Relaxed surfaces of Pb2S3 (C2/m)

Miller indices refer to the conventional cell with roughly a = 7.2 Å, b = 4.1 Å, c = 9.6 Å, beta = 110.0°. A slab's termination, or an adsorbate's site, needn't be the most stable one. Unless it was free, the lattice is the bulk crystal's, which may come from another functional.

A (20-3) slab (24 Pb and 36 S atoms), relaxed in r2SCAN+rVV10 with the first 30 atoms held:
60
Lattice="8.5395 0 0 2.1349 11.7739 0 0 0 30.4596" pbc="T T F"
S 4.27 0.291 12.557
S 8.54 0.291 12.557
Pb 4.27 10.115 12.752
Pb 8.54 10.115 12.752
S 2.135 7.896 12.935
S 6.405 7.896 12.935
Pb 4.27 5.677 13.118
Pb 8.54 5.677 13.118
S 2.135 3.727 13.313
S 6.405 3.727 13.313
S 2.135 2.923 15.23
S 6.405 2.923 15.23
Pb 4.27 0.973 15.425
Pb 8.54 0.973 15.425
S 4.27 10.528 15.608
S 8.54 10.528 15.608
Pb 2.135 8.309 15.791
Pb 6.405 8.309 15.791
S 4.27 6.359 15.986
S 8.54 6.359 15.986
S 4.27 5.555 17.903
S 8.54 5.555 17.903
Pb 2.135 3.605 18.098
Pb 6.405 3.605 18.098
S 4.27 1.386 18.281
S 8.54 1.386 18.281
Pb 4.27 10.941 18.464
Pb 8.54 10.941 18.464
S 2.135 8.991 18.659
S 6.405 8.991 18.659
S 1.424 6.26 7.359
Pb 8.031 4.258 7.594
Pb 3.34 4.488 7.621
S 1.52 2.468 7.85
S 6.26 1.646 8.029
S 8.162 9.717 8.034
S 4.571 8.933 8.076
Pb 6.23 11.65 8.066
Pb 10.396 11.519 8.202
S 3.348 9.097 9.757
Pb 1.488 6.965 9.966
Pb 5.711 7.307 10.028
S 7.879 9.009 9.961
S 7.629 4.727 10.277
S 3.472 4.789 10.356
Pb 5.595 2.671 10.609
S 3.324 0.435 10.672
S 7.632 0.642 10.702
Pb 1.326 2.665 10.663
Pb 8.033 6.611 20.492
S 5.959 8.372 20.596
Pb 4.096 6.128 20.654
S 2.258 3.86 20.813
S 6.303 4.558 20.788
S 2.425 9.032 20.783
Pb 8.744 1.713 21.061
Pb 4.099 1.782 21.058
S 2.186 0.032 21.313
S 8.732 11.423 21.382
S 9.199 9.424 21.667
